Relaxed structures from a DFT study of Si on Ga's site at the intrinsic stacking fault on (111) in GaSb (F-43m)

They can include metastable forms and reference structures, such as a clean host or a free molecule. Learned potentials proposed many of the starting structures, and made any amorphous part.

A guest at one site (Ga95Sb96Si, charge +1), relaxed in r2SCAN:
192
Lattice="13.009 -7.5107 0 0 15.0215 0 0 0 28.3559" pbc="T T T"
Ga 10.864 -3.741 0.004
Ga 4.338 -0.028 0.005
Ga 2.145 3.771 0.005
Ga 10.816 3.768 0.005
Ga 8.672 7.483 0.005
Ga 2.193 11.278 0.005
Sb 6.505 -3.756 2.643
Sb 10.832 -3.748 2.649
Sb -0.001 -0.001 2.61
Sb 4.347 0.003 2.65
Sb 8.672 0 2.641
Sb 10.838 3.744 2.65
Sb 2.176 3.763 2.649
Sb 6.503 3.755 2.643
Sb 0 7.511 2.643
Sb 4.336 7.511 2.641
Sb 8.661 7.514 2.649
Sb 2.171 11.255 2.65
Ga 8.669 -5.005 3.537
Ga 2.19 -1.264 3.512
Ga 6.513 -1.256 3.535
Ga 10.84 -1.242 3.534
Ga 0 2.528 3.511
Ga 4.341 2.506 3.537
Ga 8.664 2.498 3.535
Ga 10.819 6.246 3.512
Ga 2.169 6.269 3.534
Ga 6.496 6.254 3.535
Ga 0 10.009 3.537
Ga 4.345 10.009 3.534
Sb 8.671 -5.006 6.186
Sb 6.505 -1.25 6.184
Sb 10.84 -1.252 6.184
Sb 2.157 -1.246 6.169
Sb 0 2.491 6.168
Sb 4.338 2.505 6.187
Sb 8.673 2.503 6.184
Sb 2.169 6.259 6.184
Sb 6.504 6.26 6.184
Sb 10.851 6.265 6.169
Sb 0 10.013 6.187
Sb 4.336 10.014 6.184
Ga 10.839 -6.257 7.066
Ga 4.332 -2.5 7.056
Ga 8.672 -2.502 7.069
Ga 2.17 1.253 7.066
Ga 6.506 1.252 7.07
Ga 10.841 1.251 7.07
Ga 0 5.002 7.056
Ga 4.337 5.009 7.07
Ga 8.678 5.01 7.056
Ga 2.169 8.762 7.07
Ga 6.504 8.763 7.07
Ga 0 12.516 7.066
Sb 10.842 -6.259 9.717
Sb 4.331 -2.5 9.71
Sb 8.672 -2.503 9.719
Sb 2.167 1.252 9.717
Sb 6.504 1.252 9.72
Sb 10.84 1.252 9.719
Sb 0 5.002 9.71
Sb 4.336 5.008 9.72
Sb 8.677 5.01 9.71
Sb 2.168 8.763 9.72
Sb 6.504 8.763 9.719
Sb 0 12.52 9.717
Ga 6.501 -3.752 10.601
Ga 10.841 -3.755 10.604
Ga 0 0.001 10.606
Ga 4.336 0.001 10.604
Ga 8.673 0.001 10.606
Ga 2.168 3.756 10.604
Ga 6.508 3.758 10.601
Ga 10.841 3.757 10.604
Ga 0 7.507 10.601
Ga 4.337 7.512 10.606
Ga 8.674 7.512 10.604
Ga 2.168 11.268 10.604
Sb 6.502 -3.754 13.27
Sb 10.841 -3.755 13.273
Sb -0.001 0.001 13.275
Sb 4.335 0 13.274
Sb 8.672 0.001 13.274
Sb 2.167 3.756 13.274
Sb 6.506 3.757 13.271
Sb 10.84 3.757 13.274
Sb -0.001 7.509 13.27
Sb 4.336 7.511 13.274
Sb 8.672 7.511 13.273
Sb 2.168 11.268 13.274
Ga 10.839 -6.258 14.163
Ga 4.335 -2.503 14.166
Ga 8.67 -2.504 14.161
Ga 13.008 -2.503 14.166
Ga 2.167 1.252 14.164
Ga 6.503 1.253 14.162
Ga 10.841 1.252 14.162
Ga 4.336 5.007 14.162
Ga 8.671 5.007 14.166
Ga 13.008 5.007 14.164
Ga 2.166 8.763 14.162
Ga 6.503 8.764 14.161
Sb 10.841 -6.257 16.833
Sb 4.339 -2.503 16.837
Sb 8.673 -2.502 16.831
Sb 2.169 1.254 16.833
Sb 6.505 1.254 16.831
Sb 10.842 1.253 16.831
Sb 0.001 5.012 16.837
Sb 4.337 5.009 16.831
Sb 8.671 5.007 16.837
Sb 2.169 8.764 16.831
Sb 6.505 8.764 16.831
Sb 0.001 12.519 16.833
Ga 6.509 -3.755 17.722
Ga 10.841 -3.753 17.717
Ga 0.001 0.002 17.715
Ga 4.338 0.002 17.717
Ga 8.674 0.002 17.715
Ga 2.17 3.758 17.717
Ga 6.502 3.755 17.722
Ga 10.842 3.756 17.717
Ga 0.001 7.517 17.722
Ga 4.338 7.513 17.715
Ga 8.673 7.513 17.717
Ga 2.169 11.267 17.717
Sb 6.511 -3.758 20.379
Sb 10.84 -3.752 20.372
Sb 0 0.001 20.369
Sb 4.339 0 20.373
Sb 8.672 0.001 20.37
Sb 2.169 3.759 20.373
Sb 6.497 3.752 20.379
Sb 10.838 3.754 20.373
Sb 0 7.52 20.379
Sb 4.336 7.512 20.37
Sb 8.67 7.511 20.373
Sb 2.17 11.265 20.373
Ga 2.17 -1.251 21.242
Ga 0 2.506 21.241
Ga 10.84 6.259 21.242
Ga 8.682 -5.011 21.263
Ga 6.508 -1.253 21.252
Ga 10.842 -1.247 21.252
Ga 4.328 2.5 21.264
Ga 8.669 2.503 21.253
Ga 2.168 6.264 21.252
Ga 6.502 6.258 21.252
Ga 0 10.025 21.264
Ga 4.34 10.014 21.252
Sb 8.681 -5.012 23.928
Sb 2.178 -1.257 23.902
Sb 6.51 -1.254 23.91
Sb 10.841 -1.245 23.91
Sb 0 2.515 23.902
Sb 4.327 2.499 23.929
Sb 8.667 2.5 23.911
Sb 2.168 6.266 23.91
Sb 6.499 6.256 23.91
Sb 10.831 6.253 23.902
Sb 0 10.025 23.929
Sb 4.342 10.011 23.91
Ga 10.863 -6.272 24.779
Ga 4.346 -2.508 24.79
Ga 8.679 -2.503 24.797
Ga 2.146 1.239 24.78
Ga 6.501 1.247 24.797
Ga 10.838 1.258 24.797
Ga 0 5.018 24.79
Ga 4.33 5.008 24.797
Ga 8.664 5.002 24.791
Ga 2.172 8.769 24.797
Ga 6.508 8.757 24.797
Ga 0 12.544 24.78
Sb 4.351 -2.512 27.447
Sb -0.001 5.024 27.446
Sb 8.657 4.998 27.447
Sb 10.866 -6.274 27.464
Sb 8.684 -2.513 27.452
Sb 2.143 1.238 27.465
Sb 6.49 1.246 27.453
Sb 10.844 1.267 27.452
Sb 4.324 4.997 27.452
Sb 2.166 8.777 27.452
Sb 6.519 8.757 27.452
Sb 0 12.546 27.466
Ga 6.518 -3.762 28.348
Si 0 0 28.342
Ga 8.673 0 28.345
Ga 6.492 3.748 28.348
Ga 0.001 7.525 28.348
Ga 4.337 7.511 28.346
